Relaxed crystal structures

Sc7Al3 (Immm), relaxed in r2SCAN:
{"group": "Immm", "cell": {"a": 4.748, "b": 6.2, "c": 14.668}, "sites": [["Sc", "2a", 0, 0, 0], ["Sc", "4j", 0.5, 0, 0.2994], ["Sc", "8l", 0, 0.2466, 0.3901], ["Al", "2d", 0.5, 0, 0.5], ["Al", "4i", 0, 0, 0.1985]]}

Sc7Al3 (Cmmm), relaxed in r2SCAN:
{"group": "Cmmm", "cell": {"a": 4.405, "b": 22.679, "c": 4.278}, "sites": [["Al", "2a", 0, 0, 0], ["Al", "4i", 0, 0.1988, 0], ["Sc", "2c", 0.5, 0, 0.5], ["Sc", "4i", 0, 0.4054, 0], ["Sc", "4j", 0, 0.1064, 0.5], ["Sc", "4j", 0, 0.2968, 0.5]]}

Sc7Al3 (Immm), relaxed in PBEsol:
{"group": "Immm", "cell": {"a": 4.683, "b": 6.132, "c": 14.563}, "sites": [["Sc", "2a", 0, 0, 0], ["Sc", "4j", 0.5, 0, 0.3008], ["Sc", "8l", 0, 0.251, 0.3882], ["Al", "2d", 0.5, 0, 0.5], ["Al", "4i", 0, 0, 0.198]]}

Ca4Cd3Pb (I4/mmm), relaxed in r2SCAN:
{"group": "I4/mmm", "cell": {"a": 5.384, "c": 15.543}, "sites": [["Ca", "8g", 0, 0.5, 0.1261], ["Cd", "2a", 0, 0, 0], ["Cd", "4e", 0, 0, 0.2456], ["Pb", "2b", 0, 0, 0.5]]}
